Relaxed structures from a DFT study of Cl at the Σ9 (221)[1-10] symmetric tilt grain boundary in bcc Mo

They can include metastable forms and reference structures, such as a clean host or a free molecule. Learned potentials proposed many of the starting structures, and made any amorphous part.

A periodic cell (1 Cl and 143 Mo atoms), relaxed in r2SCAN with the first 21 atoms held:
144
Lattice="6.6838 6.6838 0 -6.6838 6.6838 0 0 0 25.7116" pbc="T T T"
Mo -2.228 5.874 0.525
Mo 2.228 5.874 0.525
Mo 0 12.558 0.525
Mo 0 4.36 0.55
Mo -2.228 11.044 0.55
Mo 2.228 11.044 0.55
Mo -2.228 2.847 0.97
Mo 2.228 2.847 0.97
Mo 0 9.531 0.97
Mo 0 1.44 1.784
Mo -2.228 8.124 1.784
Mo 2.228 8.124 1.784
Mo -2.228 5.255 23.908
Mo 2.228 5.255 23.908
Mo 0 11.939 23.908
Mo -4.456 6.87 24.622
Mo 0 6.87 24.622
Mo 4.456 6.87 24.622
Mo 0 1.664 24.924
Mo -2.228 8.348 24.924
Mo 2.228 8.348 24.924
Mo -4.456 6.594 2.288
Mo 0.002 6.598 2.276
Mo 4.454 6.597 2.278
Mo -2.229 5.026 2.839
Mo 2.227 5.024 2.835
Mo 0 11.709 2.838
Mo -0.002 3.578 3.257
Mo -2.228 10.262 3.257
Mo 2.227 10.258 3.255
Mo -4.457 8.772 3.804
Mo -0.001 8.772 3.813
Mo 4.456 8.772 3.812
Mo -0.009 0.613 4.373
Mo -2.221 7.297 4.373
Mo 2.226 7.295 4.376
Mo -4.457 5.79 4.879
Mo 0 5.788 4.882
Mo 4.453 5.788 4.881
Mo -2.232 4.293 5.393
Mo 2.226 4.296 5.395
Mo 0 10.977 5.394
Mo 0.008 2.806 5.926
Mo -2.239 9.489 5.926
Mo 2.227 9.483 5.923
Mo -4.458 7.991 6.435
Mo 0.005 8.004 6.453
Mo 4.448 8.003 6.452
Mo -2.222 6.5 6.983
Mo 2.226 6.502 6.996
Mo -0.009 13.186 6.983
Mo -4.457 5.009 7.517
Mo -0.006 5.018 7.503
Mo 4.46 5.018 7.502
Mo -2.224 3.507 8.025
Mo 2.227 3.558 8.043
Mo -0.007 10.192 8.025
Mo 0.006 2.048 8.518
Mo -2.238 8.731 8.517
Mo 2.226 8.687 8.565
Mo -4.458 7.242 9.07
Mo -0.016 7.165 9.089
Mo 4.467 7.164 9.089
Mo -2.222 5.746 9.608
Mo 2.226 5.765 9.622
Mo -0.009 12.429 9.607
Mo 2.226 11.073 10.12
Mo -0.008 4.242 10.193
Mo -2.221 10.927 10.195
Mo -2.181 2.724 10.613
Mo 2.224 2.733 10.597
Mo -0.055 9.408 10.612
Mo -0.01 1.35 11.007
Mo -2.226 8.039 11.008
Cl 2.224 8.764 10.99
Mo -4.455 6.418 11.873
Mo 2.229 4.822 12.026
Mo -2.252 4.915 12.092
Mo -0.023 6.261 12.144
Mo 4.483 6.262 12.142
Mo 0.027 11.599 12.093
Mo 2.235 7.643 13.086
Mo 0.01 0.877 13.36
Mo 2.233 2.391 13.444
Mo -2.226 7.56 13.359
Mo -2.2 2.436 13.506
Mo -0.019 9.121 13.507
Mo 0.001 3.909 13.875
Mo -2.224 10.593 13.873
Mo 2.231 10.616 13.965
Mo 2.231 5.407 14.532
Mo -2.218 5.36 14.641
Mo -0.005 12.044 14.641
Mo 0.031 6.846 15.105
Mo 4.432 6.845 15.105
Mo -4.451 6.844 15.151
Mo 2.23 8.368 15.592
Mo 0.008 1.694 15.696
Mo -2.232 8.379 15.694
Mo -2.221 3.147 16.116
Mo 2.231 3.161 16.091
Mo -0.002 9.831 16.116
Mo -4.454 4.617 16.663
Mo 0.018 4.636 16.651
Mo 4.442 4.636 16.651
Mo -2.217 6.099 17.221
Mo 2.23 6.104 17.184
Mo -0.008 12.783 17.221
Mo -4.454 7.59 17.739
Mo 0.015 7.599 17.718
Mo 4.445 7.599 17.719
Mo 0.005 2.399 18.248
Mo -2.23 9.083 18.249
Mo 2.229 9.076 18.236
Mo -2.223 3.879 18.774
Mo 2.23 3.881 18.771
Mo -0.001 10.562 18.774
Mo -4.455 5.358 19.296
Mo 0.006 5.357 19.291
Mo 4.451 5.358 19.291
Mo -0.002 0.161 19.829
Mo -2.224 6.845 19.829
Mo 2.229 6.844 19.825
Mo -4.454 8.322 20.357
Mo 0.001 8.319 20.351
Mo 4.457 8.32 20.351
Mo 0.002 3.128 20.869
Mo -2.228 9.812 20.868
Mo 2.228 9.809 20.865
Mo -2.226 4.597 21.385
Mo 2.229 4.6 21.384
Mo -0.001 11.281 21.385
Mo -4.456 6.089 21.932
Mo 0.001 6.091 21.933
Mo 4.455 6.092 21.933
Mo 0 0.88 22.448
Mo -2.227 7.564 22.448
Mo 2.229 7.566 22.445
Mo -2.228 2.358 23.006
Mo 2.229 2.357 23.007
Mo 0.001 9.042 23.006
Mo 0 3.837 23.492
Mo -2.229 10.521 23.492
Mo 2.228 10.521 23.492

A periodic cell (1 Cl and 144 Mo atoms), relaxed in r2SCAN with the first 21 atoms held:
145
Lattice="6.6838 6.6838 0 -6.6838 6.6838 0 0 0 25.7116" pbc="T T T"
Mo -2.228 5.874 0.525
Mo 2.228 5.874 0.525
Mo 0 12.558 0.525
Mo 0 4.36 0.55
Mo -2.228 11.044 0.55
Mo 2.228 11.044 0.55
Mo -2.228 2.847 0.97
Mo 2.228 2.847 0.97
Mo 0 9.531 0.97
Mo 0 1.44 1.784
Mo -2.228 8.124 1.784
Mo 2.228 8.124 1.784
Mo -2.228 5.255 23.908
Mo 2.228 5.255 23.908
Mo 0 11.939 23.908
Mo -4.456 6.87 24.622
Mo 0 6.87 24.622
Mo 4.456 6.87 24.622
Mo 0 1.664 24.924
Mo -2.228 8.348 24.924
Mo 2.228 8.348 24.924
Mo -4.455 6.615 2.262
Mo -0.001 6.616 2.262
Mo 4.456 6.618 2.26
Mo -2.228 5.051 2.827
Mo 2.229 5.053 2.828
Mo -0.002 11.737 2.828
Mo -0.002 3.606 3.234
Mo -2.228 10.29 3.232
Mo 2.23 10.29 3.233
Mo -4.459 8.811 3.787
Mo 0.002 8.81 3.787
Mo 4.456 8.81 3.785
Mo 0.002 0.657 4.345
Mo -2.229 7.342 4.345
Mo 2.225 7.34 4.344
Mo -4.456 5.839 4.849
Mo -0.001 5.839 4.849
Mo 4.455 5.84 4.851
Mo 2.224 4.348 5.361
Mo -2.229 4.353 5.366
Mo 0.002 11.03 5.36
Mo -0.006 2.869 5.893
Mo -2.229 9.55 5.882
Mo 2.233 9.553 5.893
Mo -4.457 8.066 6.41
Mo 0 8.067 6.41
Mo 4.455 8.072 6.401
Mo -2.229 6.576 6.939
Mo 2.225 6.584 6.935
Mo 0.002 13.267 6.935
Mo 4.456 5.102 7.449
Mo -4.459 5.092 7.465
Mo 0.003 5.094 7.465
Mo -2.227 3.612 7.984
Mo 2.224 3.605 7.969
Mo 0.002 10.289 7.969
Mo -0.014 2.128 8.493
Mo -2.229 8.808 8.489
Mo 2.241 8.811 8.492
Mo -4.451 7.32 9.029
Mo -0.006 7.319 9.03
Mo 4.455 7.323 9.027
Mo -2.229 5.822 9.55
Mo 2.218 5.843 9.541
Mo 0.009 12.527 9.541
Mo -2.228 11.049 10.017
Mo -0.002 4.361 10.105
Mo 2.228 11.045 10.102
Mo -2.23 2.885 10.612
Mo 2.187 2.859 10.575
Mo 0.039 9.543 10.574
Mo 0.007 1.458 11.03
Mo -2.228 8.089 11.021
Mo 2.22 8.142 11.031
Mo 4.455 6.581 11.634
Mo -4.452 6.531 11.696
Mo -0.005 6.529 11.698
Mo -2.23 5.051 12.046
Mo 2.2 5.069 12.031
Mo 0.027 11.753 12.031
Mo -2.228 10.272 12.464
Mo -0.037 0.759 13.374
Mo 2.171 2.22 13.363
Mo -2.227 2.311 13.359
Mo -2.229 7.428 13.421
Mo 2.264 7.447 13.374
Mo 0.054 8.905 13.362
Mo -0.004 3.8 13.864
Mo 2.229 10.483 13.86
Cl 4.453 4.713 14.463
Mo -2.228 5.197 14.657
Mo 2.13 5.183 14.716
Mo 0.096 11.863 14.716
Mo -4.457 6.724 15.14
Mo -0.002 6.725 15.14
Mo 4.456 6.936 15.265
Mo -0.01 1.619 15.716
Mo -2.229 8.305 15.737
Mo 2.236 8.303 15.716
Mo 2.179 3.007 16.183
Mo -2.229 3.1 16.15
Mo 0.049 9.691 16.184
Mo -4.435 4.548 16.702
Mo -0.022 4.549 16.702
Mo 4.455 4.511 16.781
Mo -2.23 6.047 17.235
Mo 2.211 6.022 17.277
Mo 0.014 12.706 17.277
Mo -4.465 7.516 17.766
Mo 0.007 7.517 17.766
Mo 4.455 7.524 17.786
Mo -0.005 2.334 18.282
Mo -2.229 9 18.293
Mo 2.232 9.017 18.284
Mo -2.228 3.81 18.813
Mo 2.223 3.813 18.818
Mo 0.004 10.497 18.818
Mo -4.447 5.298 19.328
Mo -0.012 5.297 19.326
Mo 4.455 5.3 19.358
Mo 0.001 0.109 19.865
Mo -2.228 6.791 19.857
Mo 2.225 6.793 19.866
Mo -4.459 8.274 20.383
Mo 0.003 8.274 20.383
Mo 4.456 8.284 20.393
Mo 0.001 3.089 20.893
Mo -2.228 9.768 20.896
Mo 2.225 9.773 20.894
Mo -2.229 4.567 21.413
Mo 2.223 4.561 21.413
Mo 0.004 11.245 21.413
Mo -4.455 6.067 21.955
Mo -0.002 6.066 21.955
Mo 4.455 6.064 21.959
Mo 0 0.859 22.463
Mo -2.228 7.544 22.461
Mo 2.227 7.543 22.463
Mo -2.229 2.343 23.024
Mo 2.228 2.343 23.031
Mo -0.002 9.026 23.031
Mo -0.003 3.826 23.509
Mo -2.229 10.508 23.511
Mo 2.228 10.509 23.511

A periodic cell (1 Cl and 144 Mo atoms), relaxed in r2SCAN with the first 21 atoms held:
145
Lattice="6.6838 6.6838 0 -6.6838 6.6838 0 0 0 25.7116" pbc="T T T"
Mo -2.228 5.874 0.525
Mo 2.228 5.874 0.525
Mo 0 12.558 0.525
Mo 0 4.36 0.55
Mo -2.228 11.044 0.55
Mo 2.228 11.044 0.55
Mo -2.228 2.847 0.97
Mo 2.228 2.847 0.97
Mo 0 9.531 0.97
Mo 0 1.44 1.784
Mo -2.228 8.124 1.784
Mo 2.228 8.124 1.784
Mo -2.228 5.255 23.908
Mo 2.228 5.255 23.908
Mo 0 11.939 23.908
Mo -4.456 6.87 24.622
Mo 0 6.87 24.622
Mo 4.456 6.87 24.622
Mo 0 1.664 24.924
Mo -2.228 8.348 24.924
Mo 2.228 8.348 24.924
Mo -4.461 6.611 2.262
Mo -0.005 6.612 2.262
Mo 4.45 6.611 2.264
Mo -2.236 5.046 2.829
Mo 2.219 5.047 2.83
Mo -0.011 11.729 2.828
Mo -0.011 3.601 3.235
Mo -2.237 10.283 3.235
Mo 2.219 10.284 3.234
Mo -4.465 8.803 3.788
Mo -0.007 8.802 3.788
Mo 4.444 8.802 3.787
Mo -0.011 0.649 4.344
Mo -2.241 7.333 4.346
Mo 2.213 7.333 4.349
Mo -4.47 5.828 4.85
Mo -0.015 5.83 4.853
Mo 4.441 5.829 4.854
Mo -2.247 4.338 5.365
Mo 2.212 4.335 5.361
Mo -0.014 11.02 5.363
Mo -0.02 2.856 5.888
Mo -2.241 9.537 5.888
Mo 2.211 9.539 5.898
Mo -4.474 8.053 6.412
Mo -0.021 8.056 6.417
Mo 4.435 8.056 6.408
Mo -2.248 6.564 6.937
Mo 2.204 6.566 6.938
Mo -0.02 13.248 6.934
Mo -4.478 5.073 7.466
Mo -0.014 5.083 7.463
Mo 4.425 5.08 7.46
Mo -2.253 3.593 7.981
Mo 2.205 3.591 7.974
Mo -0.025 10.272 7.98
Mo -0.037 2.111 8.491
Mo -2.247 8.788 8.507
Mo 2.201 8.783 8.503
Mo -4.475 7.303 9.02
Mo -0.031 7.298 9.043
Mo 4.421 7.298 9.025
Mo -2.258 5.805 9.548
Mo -0.023 12.487 9.534
Mo 2.194 5.83 9.566
Mo -0.032 4.344 10.063
Mo -2.25 11.019 10.061
Mo 2.188 11.01 10.095
Mo -2.309 2.839 10.591
Mo 2.182 2.833 10.58
Mo 0.006 9.507 10.602
Mo -0.036 1.373 11.005
Mo -2.255 8.088 11.058
Mo 2.191 8.099 11.107
Mo -4.498 6.537 11.68
Mo -0.069 6.51 11.746
Mo 4.438 6.568 11.659
Mo 2.207 5.022 12.047
Mo -2.318 5.035 12.054
Mo -0.024 11.721 12.053
Mo -0.149 3.516 12.647
Mo -2.18 10.289 12.632
Mo 2.15 2.149 13.281
Mo -0.056 0.68 13.411
Mo 0.043 8.941 13.364
Mo 4.332 8.893 13.353
Mo -2.269 7.35 13.45
Mo 2.168 7.331 13.472
Mo 2.249 10.468 13.869
Mo 1.103 4.768 14.427
Cl 3.514 4.651 14.59
Mo -2.052 5.119 14.639
Mo 0.049 11.854 14.684
Mo -4.455 6.718 15.113
Mo 4.483 6.821 15.173
Mo -0.065 6.886 15.203
Mo 0.028 1.718 15.683
Mo -2.207 8.326 15.746
Mo 2.236 8.337 15.732
Mo -2.211 3.069 16.173
Mo 0.037 9.779 16.18
Mo 2.273 3.053 16.254
Mo -4.396 4.569 16.659
Mo 0.005 4.58 16.812
Mo 4.545 4.569 16.81
Mo -2.224 6.067 17.235
Mo 2.236 6.063 17.244
Mo 0.038 12.754 17.236
Mo -4.439 7.533 17.753
Mo 0.022 7.559 17.806
Mo 4.481 7.552 17.756
Mo 0.021 2.338 18.288
Mo -2.192 9.023 18.306
Mo 2.251 9.04 18.281
Mo -2.22 3.824 18.818
Mo 2.25 3.832 18.822
Mo 0.041 10.521 18.817
Mo -4.437 5.313 19.316
Mo 0.002 5.316 19.342
Mo 4.478 5.322 19.333
Mo 2.248 6.802 19.839
Mo 0.019 0.125 19.856
Mo -2.22 6.804 19.863
Mo -4.439 8.288 20.378
Mo 0.02 8.288 20.389
Mo 4.471 8.288 20.376
Mo 0.014 3.095 20.896
Mo -2.21 9.783 20.895
Mo 2.242 9.78 20.895
Mo -2.217 4.572 21.409
Mo 2.238 4.573 21.407
Mo 0.011 11.261 21.407
Mo -4.449 6.069 21.954
Mo 0.012 6.075 21.955
Mo 4.461 6.077 21.959
Mo 0.009 0.865 22.458
Mo -2.221 7.548 22.461
Mo 2.238 7.55 22.461
Mo -2.222 2.348 23.029
Mo 2.235 2.345 23.029
Mo 0.005 9.031 23.034
Mo 0.004 3.828 23.51
Mo -2.224 10.514 23.509
Mo 2.232 10.514 23.507

A periodic cell (144 Mo atoms), relaxed in r2SCAN with the first 21 atoms held:
144
Lattice="6.6838 6.6838 0 -6.6838 6.6838 0 0 0 25.7116" pbc="T T T"
Mo -2.228 5.874 0.525
Mo 2.228 5.874 0.525
Mo 0 12.558 0.525
Mo 0 4.36 0.55
Mo -2.228 11.044 0.55
Mo 2.228 11.044 0.55
Mo -2.228 2.847 0.97
Mo 2.228 2.847 0.97
Mo 0 9.531 0.97
Mo 0 1.44 1.784
Mo -2.228 8.124 1.784
Mo 2.228 8.124 1.784
Mo -2.228 5.255 23.908
Mo 2.228 5.255 23.908
Mo 0 11.939 23.908
Mo -4.456 6.87 24.622
Mo 0 6.87 24.622
Mo 4.456 6.87 24.622
Mo 0 1.664 24.924
Mo -2.228 8.348 24.924
Mo 2.228 8.348 24.924
Mo -4.457 6.626 2.28
Mo 0 6.626 2.279
Mo 4.455 6.625 2.28
Mo -2.227 5.067 2.843
Mo 2.228 5.067 2.843
Mo -0.002 11.75 2.843
Mo 0 3.618 3.246
Mo -2.227 10.302 3.247
Mo 2.229 10.302 3.247
Mo -4.456 8.827 3.806
Mo 0.001 8.827 3.804
Mo 4.455 8.827 3.804
Mo 0 0.68 4.365
Mo -2.229 7.364 4.365
Mo 2.227 7.365 4.366
Mo -4.456 5.862 4.876
Mo 0.001 5.864 4.878
Mo 4.455 5.864 4.879
Mo -2.229 4.376 5.39
Mo 2.228 4.373 5.388
Mo 0.002 11.06 5.39
Mo -0.002 2.896 5.919
Mo -2.226 9.58 5.919
Mo 2.228 9.581 5.921
Mo -4.457 8.1 6.445
Mo -0.003 8.103 6.443
Mo 4.457 8.103 6.443
Mo -2.229 6.613 6.97
Mo 2.228 6.616 6.97
Mo 0.001 13.297 6.971
Mo -4.455 5.128 7.499
Mo 0.006 5.13 7.498
Mo 4.453 5.13 7.497
Mo -2.225 3.648 8.021
Mo 2.228 3.646 8.018
Mo -0.003 10.332 8.021
Mo 0.001 2.172 8.55
Mo -2.227 8.855 8.549
Mo 2.228 8.853 8.543
Mo -4.455 7.365 9.072
Mo -0.006 7.363 9.064
Mo 4.463 7.363 9.064
Mo -2.228 5.87 9.58
Mo 2.229 5.882 9.587
Mo 0.002 12.554 9.58
Mo 0.006 4.406 10.137
Mo -2.233 11.09 10.137
Mo 2.228 11.086 10.155
Mo -2.229 2.929 10.673
Mo 2.228 2.933 10.68
Mo 0 9.613 10.672
Mo 0.012 1.491 11.083
Mo -2.238 8.174 11.084
Mo 2.229 8.189 11.075
Mo -4.455 6.585 11.71
Mo -0.007 6.619 11.689
Mo 4.464 6.619 11.688
Mo -2.223 5.097 12.101
Mo 2.228 5.106 12.127
Mo -0.004 11.781 12.099
Mo -0.001 3.753 12.988
Mo -2.227 10.437 12.99
Mo 0.002 0.746 13.413
Mo -2.238 2.275 13.401
Mo 2.227 2.281 13.394
Mo -2.232 7.432 13.414
Mo 2.227 7.435 13.393
Mo 0.01 8.961 13.401
Mo 2.227 10.468 13.813
Mo -2.224 5.138 14.681
Mo 2.227 5.136 14.712
Mo -0.006 11.821 14.681
Mo 0.005 6.645 15.098
Mo 4.449 6.645 15.098
Mo -4.458 6.671 15.109
Mo -0.017 1.571 15.713
Mo 2.226 8.24 15.709
Mo -2.216 8.255 15.713
Mo -2.227 3.002 16.123
Mo 2.227 2.998 16.126
Mo -0.004 9.686 16.122
Mo -0.004 4.49 16.646
Mo 4.458 4.49 16.646
Mo -4.458 4.493 16.657
Mo -2.232 5.976 17.212
Mo 2.225 5.966 17.219
Mo -0.001 12.661 17.213
Mo -4.458 7.467 17.73
Mo 0.002 7.469 17.725
Mo 4.449 7.469 17.726
Mo 2.226 8.97 18.248
Mo -0.001 2.283 18.254
Mo -2.231 8.967 18.254
Mo -2.233 3.766 18.778
Mo 2.226 3.769 18.776
Mo 0.002 10.45 18.778
Mo -4.458 5.262 19.294
Mo -0.007 5.261 19.294
Mo 4.458 5.261 19.294
Mo -0.002 0.07 19.83
Mo -2.23 6.754 19.83
Mo 2.226 6.753 19.83
Mo -4.457 8.243 20.356
Mo 0 8.242 20.354
Mo 4.454 8.242 20.354
Mo 0 3.056 20.868
Mo -2.231 9.741 20.867
Mo 2.226 9.741 20.87
Mo -2.229 4.536 21.386
Mo 2.226 4.539 21.384
Mo -0.002 11.219 21.386
Mo -4.457 6.041 21.935
Mo -0.001 6.04 21.935
Mo 4.455 6.041 21.935
Mo -0.002 0.839 22.442
Mo -2.228 7.523 22.442
Mo 2.227 7.523 22.442
Mo -2.229 2.325 23.01
Mo 2.227 2.324 23.011
Mo -0.002 9.008 23.01
Mo -0.001 3.816 23.492
Mo -2.231 10.5 23.492
Mo 2.226 10.499 23.493

A periodic cell (1 Cl and 144 Mo atoms), relaxed in r2SCAN with the first 21 atoms held:
145
Lattice="6.6838 6.6838 0 -6.6838 6.6838 0 0 0 25.7116" pbc="T T T"
Mo -2.228 5.874 0.525
Mo 2.228 5.874 0.525
Mo 0 12.558 0.525
Mo 0 4.36 0.55
Mo -2.228 11.044 0.55
Mo 2.228 11.044 0.55
Mo -2.228 2.847 0.97
Mo 2.228 2.847 0.97
Mo 0 9.531 0.97
Mo 0 1.44 1.784
Mo -2.228 8.124 1.784
Mo 2.228 8.124 1.784
Mo -2.228 5.255 23.908
Mo 2.228 5.255 23.908
Mo 0 11.939 23.908
Mo -4.456 6.87 24.622
Mo 0 6.87 24.622
Mo 4.456 6.87 24.622
Mo 0 1.664 24.924
Mo -2.228 8.348 24.924
Mo 2.228 8.348 24.924
Mo -4.456 6.62 2.261
Mo 0 6.619 2.262
Mo 4.457 6.621 2.259
Mo -2.228 5.054 2.829
Mo 2.228 5.056 2.827
Mo 0 11.74 2.827
Mo -0.001 3.611 3.232
Mo -2.228 10.296 3.23
Mo 2.23 10.295 3.233
Mo -4.456 8.818 3.783
Mo 0.001 8.817 3.784
Mo 4.456 8.816 3.788
Mo 0.002 0.664 4.344
Mo 2.227 7.348 4.343
Mo -2.229 7.351 4.344
Mo -4.455 5.846 4.849
Mo 0 5.847 4.85
Mo 4.456 5.846 4.848
Mo -2.228 4.367 5.363
Mo 2.223 4.356 5.36
Mo 0.004 11.039 5.36
Mo -0.001 2.877 5.892
Mo -2.228 9.555 5.886
Mo 2.23 9.562 5.892
Mo -4.457 8.076 6.408
Mo 0.001 8.077 6.408
Mo 4.456 8.091 6.399
Mo -2.227 6.584 6.944
Mo 2.226 6.591 6.935
Mo 0.004 13.275 6.935
Mo 4.457 5.111 7.429
Mo -4.452 5.106 7.465
Mo 0 5.107 7.466
Mo -2.228 3.621 7.98
Mo 2.226 3.615 7.965
Mo 0.003 10.299 7.966
Mo -0.002 2.148 8.497
Mo -2.227 8.813 8.485
Mo 2.23 8.831 8.497
Mo -4.457 7.329 9.032
Mo 0.003 7.329 9.032
Mo 4.456 7.336 9.005
Mo 2.212 5.862 9.54
Mo 0.017 12.547 9.539
Mo -2.227 5.869 9.563
Mo -2.226 11.008 9.991
Mo -0.004 4.382 10.11
Mo 2.233 11.067 10.109
Mo 2.184 2.838 10.584
Mo -2.229 2.947 10.589
Mo 0.044 9.522 10.585
Mo 0.012 1.481 11.037
Mo -2.227 8.124 11.015
Mo 2.219 8.165 11.037
Mo 4.456 6.82 11.543
Mo -4.449 6.509 11.727
Mo -0.004 6.507 11.727
Mo 2.142 5.016 12.062
Mo -2.228 5.063 12.078
Mo 0.089 11.704 12.059
Cl 4.459 4.612 12.272
Mo -0.029 0.759 13.385
Mo 2.182 2.233 13.419
Mo -2.228 2.321 13.431
Mo 2.255 7.44 13.384
Mo -2.228 7.475 13.374
Mo 0.044 8.917 13.417
Mo -0.016 3.803 13.875
Mo 2.239 10.484 13.874
Mo -2.233 10.374 14.344
Mo -2.229 5.214 14.676
Mo 2.187 5.212 14.736
Mo 0.036 11.896 14.734
Mo -4.466 6.725 15.156
Mo 0.008 6.728 15.157
Mo 4.455 6.724 15.163
Mo -0.013 1.599 15.715
Mo 2.237 8.283 15.714
Mo -2.23 8.241 15.758
Mo -2.229 3.049 16.14
Mo 2.18 3.026 16.196
Mo 0.044 9.71 16.196
Mo -4.446 4.528 16.7
Mo -0.013 4.529 16.701
Mo 4.454 4.533 16.77
Mo -2.23 5.994 17.257
Mo 2.22 6.008 17.27
Mo 0.004 12.692 17.269
Mo -4.462 7.503 17.771
Mo 0.003 7.503 17.772
Mo 4.454 7.508 17.762
Mo -0.017 2.315 18.286
Mo -2.23 8.992 18.3
Mo 2.241 8.998 18.286
Mo -2.23 3.805 18.806
Mo 2.217 3.801 18.819
Mo 0.008 10.485 18.819
Mo -4.457 5.286 19.331
Mo -0.003 5.285 19.332
Mo 4.455 5.293 19.342
Mo -0.001 0.102 19.866
Mo -2.229 6.78 19.864
Mo 2.226 6.785 19.866
Mo -4.458 8.266 20.384
Mo 0.001 8.266 20.383
Mo 4.456 8.267 20.39
Mo -0.005 3.08 20.895
Mo -2.229 9.764 20.902
Mo 2.23 9.764 20.895
Mo -2.23 4.556 21.41
Mo 2.225 4.554 21.417
Mo 0 11.239 21.416
Mo -4.456 6.059 21.957
Mo -0.002 6.059 21.957
Mo 4.454 6.059 21.957
Mo 0 0.853 22.462
Mo -2.229 7.538 22.461
Mo 2.225 7.537 22.462
Mo -2.229 2.339 23.028
Mo 2.226 2.338 23.029
Mo 0.001 9.022 23.028
Mo -0.003 3.822 23.51
Mo -2.229 10.506 23.511
Mo 2.228 10.506 23.511

A periodic cell (1 Cl and 144 Mo atoms), relaxed in r2SCAN with the first 21 atoms held:
145
Lattice="6.6838 6.6838 0 -6.6838 6.6838 0 0 0 25.7116" pbc="T T T"
Mo -2.228 5.874 0.525
Mo 2.228 5.874 0.525
Mo 0 12.558 0.525
Mo 0 4.36 0.55
Mo -2.228 11.044 0.55
Mo 2.228 11.044 0.55
Mo -2.228 2.847 0.97
Mo 2.228 2.847 0.97
Mo 0 9.531 0.97
Mo 0 1.44 1.784
Mo -2.228 8.124 1.784
Mo 2.228 8.124 1.784
Mo -2.228 5.255 23.908
Mo 2.228 5.255 23.908
Mo 0 11.939 23.908
Mo -4.456 6.87 24.622
Mo 0 6.87 24.622
Mo 4.456 6.87 24.622
Mo 0 1.664 24.924
Mo -2.228 8.348 24.924
Mo 2.228 8.348 24.924
Mo -4.456 6.606 2.26
Mo 0.002 6.609 2.262
Mo 4.46 6.609 2.262
Mo -2.224 5.038 2.824
Mo 2.234 5.039 2.824
Mo 0.006 11.721 2.825
Mo 0.003 3.592 3.229
Mo -2.221 10.278 3.236
Mo 2.229 10.275 3.237
Mo -4.454 8.794 3.784
Mo 0.005 8.792 3.78
Mo 4.464 8.793 3.789
Mo -2.229 7.318 4.345
Mo 2.242 7.32 4.346
Mo 0.006 0.635 4.355
Mo 0.01 5.814 4.842
Mo -4.452 5.812 4.851
Mo 4.466 5.812 4.851
Mo -2.227 4.315 5.36
Mo 2.239 4.318 5.353
Mo 0.008 11.013 5.366
Mo 0.005 2.823 5.907
Mo -2.208 9.52 5.887
Mo 2.229 9.52 5.891
Mo -4.445 8.027 6.415
Mo 0.014 8.035 6.393
Mo 4.458 8.027 6.415
Mo -2.226 6.537 6.932
Mo 2.256 6.546 6.941
Mo 0.002 13.219 6.955
Mo 0.01 5.08 7.418
Mo -4.451 5.036 7.476
Mo 4.468 5.047 7.469
Mo 2.26 3.571 7.942
Mo -2.231 3.551 7.97
Mo 0.008 10.253 7.985
Mo -0.01 2.098 8.472
Mo -2.193 8.757 8.477
Mo 2.227 8.755 8.492
Mo -4.404 7.233 8.969
Mo 0.015 7.279 9.014
Mo 4.47 7.259 9.061
Mo -2.257 5.786 9.575
Mo 2.277 5.806 9.571
Mo -0.031 12.45 9.567
Mo 0.003 4.415 9.866
Mo -2.204 11.004 10.145
Mo 2.256 10.953 10.147
Mo 2.337 2.823 10.477
Mo 0.011 9.419 10.55
Mo -2.292 2.727 10.563
Cl 0.859 0.879 10.998
Mo 2.232 8.043 11.026
Mo -2.192 8.064 10.992
Mo -0.003 6.432 11.767
Mo 0.029 3.067 11.915
Mo -2.13 4.871 12.086
Mo 2.147 4.894 12.076
Mo -0.012 11.396 12.098
Mo 4.395 6.168 12.245
Mo -4.418 6.114 12.51
Mo -0.072 0.819 13.245
Mo -2.25 7.513 13.363
Mo 2.2 7.513 13.381
Mo -0.026 9.031 13.44
Mo -2.314 2.354 13.535
Mo 2.293 2.384 13.587
Mo -2.261 10.557 13.941
Mo 2.242 10.544 13.961
Mo -0.015 3.929 14.209
Mo -0.029 12 14.63
Mo -2.256 5.309 14.704
Mo 2.241 5.322 14.692
Mo -4.501 6.806 15.174
Mo -0.018 6.804 15.191
Mo 4.458 6.81 15.171
Mo -0.017 1.639 15.696
Mo -2.22 8.325 15.731
Mo 2.194 8.334 15.735
Mo -0.017 9.8 16.137
Mo -2.251 3.099 16.189
Mo 2.232 3.105 16.186
Mo -4.478 4.588 16.707
Mo 4.449 4.588 16.705
Mo -0.008 4.603 16.758
Mo -0.014 12.747 17.249
Mo -2.256 6.069 17.27
Mo 2.229 6.072 17.269
Mo -4.474 7.562 17.772
Mo -0.013 7.567 17.786
Mo 4.454 7.562 17.771
Mo -0.009 2.363 18.3
Mo 2.207 9.05 18.289
Mo -2.229 9.051 18.29
Mo -2.244 3.847 18.821
Mo 2.228 3.848 18.821
Mo -0.011 10.538 18.813
Mo -4.469 5.327 19.335
Mo -0.008 5.336 19.331
Mo 4.448 5.33 19.332
Mo -0.008 0.135 19.865
Mo -2.237 6.821 19.867
Mo 2.223 6.822 19.866
Mo -4.46 8.297 20.384
Mo -0.006 8.301 20.391
Mo 4.445 8.298 20.385
Mo -0.007 3.106 20.899
Mo -2.23 9.793 20.9
Mo 2.218 9.793 20.899
Mo -2.231 4.581 21.41
Mo 2.22 4.579 21.41
Mo -0.007 11.266 21.409
Mo -4.46 6.08 21.957
Mo -0.004 6.079 21.96
Mo 4.452 6.078 21.957
Mo -0.004 0.872 22.461
Mo -2.232 7.555 22.464
Mo 2.225 7.554 22.464
Mo -2.231 2.352 23.028
Mo 2.226 2.353 23.029
Mo -0.002 9.036 23.034
Mo -0.003 3.831 23.512
Mo -2.231 10.516 23.51
Mo 2.227 10.516 23.507
